Relaxed structures: P-3m1 TiTe2(0001) on Fm-3m LaTe(100)

5 cells of TiTe2(0001) on 3 of LaTe(100), with [1-100] along [001]; the film is strained by +2.6% and −1.3% in the plane and −0.4% along its normal. The learned potential PET-MAD placed the film on the substrate, for up to three pairs of terminations. DFT then relaxed up to 6 Å on each side of the interface, with the rest of the substrate held and the rest of the film rigid, and the same atoms of each slab alone.

The interface (12 La, 32 Te and 10 Ti atoms), relaxed in r2SCAN+rVV10:
54
Lattice="4.5725 4.5725 0 -9.1449 4.5725 0 0 0 36" pbc="T T F"
Te -9.13 4.565 6.516
Te -4.557 4.565 6.516
Te 0.015 4.565 6.516
La -2.271 2.28 6.928
La -6.843 6.853 6.928
La -2.271 6.853 6.928
La -4.565 4.566 9.849
La 0.008 4.566 9.849
La -4.565 9.139 9.849
Te -2.278 2.281 10.003
Te -6.85 6.853 10.003
Te -2.278 6.853 10.003
La -2.285 2.278 13.114
La -6.849 6.867 13.124
La -2.283 6.855 13.106
Te -9.131 4.58 13.318
Te -4.57 4.569 13.315
Te -0.003 4.564 13.31
Te -2.336 2.21 16.28
Te 2.338 2.358 16.287
Te -2.312 6.851 16.263
La -4.592 4.522 16.925
La -0.141 4.501 17.034
La -9.04 4.66 17.024
Te -0.018 2.367 19.526
Te -6.512 4.285 19.525
Te -2.782 5.123 19.535
Te 0.851 6.054 19.614
Te -5.543 7.862 19.652
Ti -1.59 0.867 21.303
Ti -4.369 3.601 21.271
Ti -0.7 4.481 21.292
Ti -7.065 6.372 21.34
Ti -3.389 7.261 21.291
Te -2.247 2.983 22.954
Te 1.426 3.912 22.971
Te -8.608 4.806 22.954
Te -4.94 5.721 22.952
Te -1.293 6.62 22.952
Te -0.103 2.341 26.192
Te -6.504 4.17 26.192
Te -2.846 5.085 26.192
Te 0.812 5.999 26.192
Te -5.59 7.828 26.192
Ti -4.386 3.538 27.885
Ti -0.728 4.452 27.885
Ti 2.93 5.367 27.885
Ti -7.129 6.281 27.885
Ti -3.471 7.196 27.885
Te -2.267 2.922 29.587
Te 1.391 3.837 29.587
Te -8.669 4.751 29.587
Te -5.011 5.666 29.587
Te -1.353 6.58 29.587

The strained slab of P-3m1 TiTe2(0001) alone (20 Te and 10 Ti atoms), relaxed in r2SCAN+rVV10:
30
Lattice="4.5725 4.5725 0 -9.1449 4.5725 0 0 0 23.04" pbc="T T F"
Te -0.056 2.388 6.519
Te -6.458 4.217 6.519
Te -2.8 5.132 6.518
Te 0.858 6.046 6.519
Te -5.543 7.875 6.519
Ti -1.6 0.848 8.22
Ti -4.345 3.593 8.22
Ti -0.686 4.506 8.22
Ti -7.088 6.337 8.22
Ti -3.428 7.25 8.22
Te -2.226 2.967 9.9
Te 1.432 3.881 9.901
Te -8.627 4.796 9.9
Te -4.969 5.711 9.9
Te -1.311 6.625 9.901
Te -0.116 2.333 13.094
Te -6.518 4.162 13.094
Te -2.86 5.076 13.094
Te 0.798 5.991 13.094
Te -5.604 7.82 13.094
Ti -4.4 3.529 14.788
Ti -0.742 4.444 14.788
Ti 2.916 5.358 14.788
Ti -7.143 6.273 14.788
Ti -3.485 7.187 14.788
Te -2.281 2.914 16.489
Te 1.377 3.828 16.489
Te -8.683 4.743 16.489
Te -5.025 5.657 16.489
Te -1.367 6.572 16.489
